Relaxed surfaces of MnPb2O4 (P42/mbc)

Miller indices refer to the conventional cell with roughly a = 8.6 Å, c = 6.0 Å. A slab's termination, or an adsorbate's site, needn't be the most stable one. Unless it was free, the lattice is the bulk crystal's, which may come from another functional.

A (110) slab with H added as an adsorbate (1 H, 8 Mn, 32 O and 16 Pb atoms, net moment 1 μB), relaxed in r2SCAN with the first 36 atoms held:
57
Lattice="5.886 0 0 0 12.1066 0 0 0 26.3117" pbc="T T F"
Pb 2.943 7.587 6.258
Pb 0 10.573 6.258
O 1.472 9.08 6.757
O 4.415 9.08 6.757
Pb 2.943 0.541 7.576
Pb 0 5.513 7.576
O 2.943 2.944 7.91
O 0 3.11 7.91
O 2.943 7.78 8.549
O 0 10.38 8.549
O 0 7.856 8.745
Mn 1.472 9.08 8.696
Mn 4.415 9.08 8.696
O 2.943 10.304 8.745
O 1.51 1.125 9.081
O 4.376 1.125 9.081
Mn 1.472 3.027 9.104
Mn 4.415 3.027 9.104
O 1.433 4.929 9.081
O 4.453 4.929 9.081
Pb 0 0.043 10.162
Pb 2.943 6.01 10.162
O 0 2.855 10.407
O 2.943 3.198 10.407
O 1.472 9.08 10.55
O 4.415 9.08 10.55
Pb 0 7.847 11.624
Pb 2.943 10.312 11.624
Pb 2.943 1.794 12.188
Pb 0 4.259 12.188
O 1.472 3.027 13.261
O 4.415 3.027 13.261
O 2.943 8.908 13.405
O 0 9.251 13.405
Pb 2.943 6.097 13.65
Pb 0 12.063 13.65
O 4.331 10.966 14.644
O 4.478 7.205 14.704
Mn 1.486 9.1 14.699
Mn 4.4 9.096 14.668
O 1.513 10.987 14.745
O 1.439 7.2 14.773
O 2.961 1.717 15.037
Mn 1.507 2.9 15.114
Mn 4.342 2.917 15.134
O 0.003 4.192 15.239
O 5.665 1.523 15.329
O 3.121 4.399 15.318
O 5.876 9.075 15.91
O 2.953 9.167 15.892
H 5.878 4.187 16.214
Pb 2.988 11.557 16.228
Pb 5.856 6.87 16.334
O 1.454 2.946 17.075
O 4.419 2.979 17.077
Pb 5.858 1.422 17.569
Pb 2.925 4.478 17.553

A (110) slab with H added as an adsorbate (1 H, 8 Mn, 32 O and 16 Pb atoms, net moment 1 μB), relaxed in r2SCAN with the first 36 atoms held:
57
Lattice="5.886 0 0 0 12.1066 0 0 0 26.3117" pbc="T T F"
Pb 2.943 7.587 6.258
Pb 0 10.573 6.258
O 1.472 9.08 6.757
O 4.415 9.08 6.757
Pb 2.943 0.541 7.576
Pb 0 5.513 7.576
O 2.943 2.944 7.91
O 0 3.11 7.91
O 2.943 7.78 8.549
O 0 10.38 8.549
O 0 7.856 8.745
Mn 1.472 9.08 8.696
Mn 4.415 9.08 8.696
O 2.943 10.304 8.745
O 1.51 1.125 9.081
O 4.376 1.125 9.081
Mn 1.472 3.027 9.104
Mn 4.415 3.027 9.104
O 1.433 4.929 9.081
O 4.453 4.929 9.081
Pb 0 0.043 10.162
Pb 2.943 6.01 10.162
O 0 2.855 10.407
O 2.943 3.198 10.407
O 1.472 9.08 10.55
O 4.415 9.08 10.55
Pb 0 7.847 11.624
Pb 2.943 10.312 11.624
Pb 2.943 1.794 12.188
Pb 0 4.259 12.188
O 1.472 3.027 13.261
O 4.415 3.027 13.261
O 2.943 8.908 13.405
O 0 9.251 13.405
Pb 2.943 6.097 13.65
Pb 0 12.063 13.65
O 4.465 7.206 14.725
Mn 1.417 9.092 14.691
Mn 4.465 9.088 14.664
O 4.328 10.952 14.684
O 1.455 7.19 14.813
O 1.537 10.97 14.757
O 2.952 1.803 15.038
Mn 1.47 3.031 15.119
Mn 4.419 3.033 15.141
O 5.879 4.261 15.058
O 5.676 1.56 15.335
O 3.154 4.494 15.342
O 5.876 9.045 15.863
O 2.949 9.097 15.969
Pb 2.993 11.898 16.136
Pb 5.844 6.329 16.161
H 2.936 8.209 16.347
O 1.478 3.01 17.079
O 4.418 3.023 17.08
Pb 5.884 1.528 17.594
Pb 2.943 4.499 17.598

A (110) slab (8 Mn, 32 O and 16 Pb atoms), relaxed in r2SCAN with the first 36 atoms held:
56
Lattice="5.886 0 0 0 12.1066 0 0 0 26.3117" pbc="T T F"
Pb 2.943 7.587 6.258
Pb 0 10.573 6.258
O 1.472 9.08 6.757
O 4.415 9.08 6.757
Pb 2.943 0.541 7.576
Pb 0 5.513 7.576
O 2.943 2.944 7.91
O 0 3.11 7.91
O 2.943 7.78 8.549
O 0 10.38 8.549
O 0 7.856 8.745
Mn 1.472 9.08 8.696
Mn 4.415 9.08 8.696
O 2.943 10.304 8.745
O 1.51 1.125 9.081
O 4.376 1.125 9.081
Mn 1.472 3.027 9.104
Mn 4.415 3.027 9.104
O 1.433 4.929 9.081
O 4.453 4.929 9.081
Pb 0 0.043 10.162
Pb 2.943 6.01 10.162
O 0 2.855 10.407
O 2.943 3.198 10.407
O 1.472 9.08 10.55
O 4.415 9.08 10.55
Pb 0 7.847 11.624
Pb 2.943 10.312 11.624
Pb 2.943 1.794 12.188
Pb 0 4.259 12.188
O 1.472 3.027 13.261
O 4.415 3.027 13.261
O 2.943 8.908 13.405
O 0 9.251 13.405
Pb 2.943 6.097 13.65
Pb 0 12.063 13.65
O 1.434 7.177 14.733
O 4.455 7.178 14.728
Mn 1.472 9.08 14.708
Mn 4.415 9.08 14.707
O 1.51 10.982 14.73
O 4.376 10.982 14.731
O 2.943 1.801 15.066
Mn 1.471 3.025 15.116
Mn 4.414 3.027 15.116
O 0 4.251 15.066
O 5.885 1.728 15.263
O 2.943 4.324 15.263
O 0 8.996 15.901
O 2.943 9.163 15.901
Pb 5.885 6.597 16.236
Pb 2.943 11.565 16.235
O 1.472 3.023 17.055
O 4.415 3.028 17.056
Pb 5.884 1.532 17.554
Pb 2.941 4.519 17.553

A (110) slab (8 Mn, 32 O and 16 Pb atoms), relaxed in HSE06+D4 with the first 36 atoms held:
56
Lattice="5.886 0 0 0 12.1066 0 0 0 26.3117" pbc="T T F"
Pb 2.943 7.587 6.258
Pb 0 10.573 6.258
O 1.472 9.08 6.757
O 4.415 9.08 6.757
Pb 2.943 0.541 7.576
Pb 0 5.513 7.576
O 2.943 2.944 7.91
O 0 3.11 7.91
O 2.943 7.78 8.549
O 0 10.38 8.549
O 0 7.856 8.745
Mn 1.472 9.08 8.696
Mn 4.415 9.08 8.696
O 2.943 10.304 8.745
O 1.51 1.125 9.081
O 4.376 1.125 9.081
Mn 1.472 3.027 9.104
Mn 4.415 3.027 9.104
O 1.433 4.929 9.081
O 4.453 4.929 9.081
Pb 0 0.043 10.162
Pb 2.943 6.01 10.162
O 0 2.855 10.407
O 2.943 3.198 10.407
O 1.472 9.08 10.55
O 4.415 9.08 10.55
Pb 0 7.847 11.624
Pb 2.943 10.312 11.624
Pb 2.943 1.794 12.188
Pb 0 4.259 12.188
O 1.472 3.027 13.261
O 4.415 3.027 13.261
O 2.943 8.908 13.405
O 0 9.251 13.405
Pb 2.943 6.097 13.65
Pb 0 12.063 13.65
O 1.434 7.187 14.703
O 4.453 7.187 14.703
Mn 1.472 9.08 14.682
Mn 4.415 9.08 14.682
O 1.51 10.973 14.703
O 4.377 10.973 14.703
O 2.943 1.818 15.051
Mn 1.472 3.027 15.096
Mn 4.415 3.027 15.096
O 0 4.235 15.051
O 0 1.735 15.249
O 2.943 4.318 15.249
O 0 8.999 15.871
O 2.943 9.161 15.871
Pb 0 6.63 16.202
Pb 2.943 11.53 16.202
O 1.472 3.027 17.037
O 4.415 3.027 17.037
Pb 0 1.557 17.561
Pb 2.943 4.496 17.561

A (110) slab with H added as an adsorbate (1 H, 8 Mn, 32 O and 16 Pb atoms, net moment 1 μB), relaxed in HSE06+D4 with the first 36 atoms held:
57
Lattice="5.886 0 0 0 12.1066 0 0 0 26.3117" pbc="T T F"
Pb 2.943 7.587 6.258
Pb 0 10.573 6.258
O 1.472 9.08 6.757
O 4.415 9.08 6.757
Pb 2.943 0.541 7.576
Pb 0 5.513 7.576
O 2.943 2.944 7.91
O 0 3.11 7.91
O 2.943 7.78 8.549
O 0 10.38 8.549
O 0 7.856 8.745
Mn 1.472 9.08 8.696
Mn 4.415 9.08 8.696
O 2.943 10.304 8.745
O 1.51 1.125 9.081
O 4.376 1.125 9.081
Mn 1.472 3.027 9.104
Mn 4.415 3.027 9.104
O 1.433 4.929 9.081
O 4.453 4.929 9.081
Pb 0 0.043 10.162
Pb 2.943 6.01 10.162
O 0 2.855 10.407
O 2.943 3.198 10.407
O 1.472 9.08 10.55
O 4.415 9.08 10.55
Pb 0 7.847 11.624
Pb 2.943 10.312 11.624
Pb 2.943 1.794 12.188
Pb 0 4.259 12.188
O 1.472 3.027 13.261
O 4.415 3.027 13.261
O 2.943 8.908 13.405
O 0 9.251 13.405
Pb 2.943 6.097 13.65
Pb 0 12.063 13.65
Mn 4.465 9.087 14.643
O 4.469 7.21 14.703
Mn 1.416 9.091 14.671
O 4.328 10.947 14.659
O 1.535 10.964 14.731
O 1.454 7.195 14.792
O 2.954 1.818 15.034
O 5.874 4.251 15.04
Mn 1.47 3.035 15.101
Mn 4.419 3.034 15.123
O 5.661 1.561 15.327
O 3.168 4.499 15.326
O 5.876 9.063 15.829
O 2.948 9.084 15.937
Pb 5.846 6.322 16.124
Pb 2.99 11.893 16.102
H 2.942 8.208 16.328
O 1.474 3.029 17.061
O 4.415 3.029 17.059
Pb 0 1.568 17.587
Pb 2.947 4.488 17.58
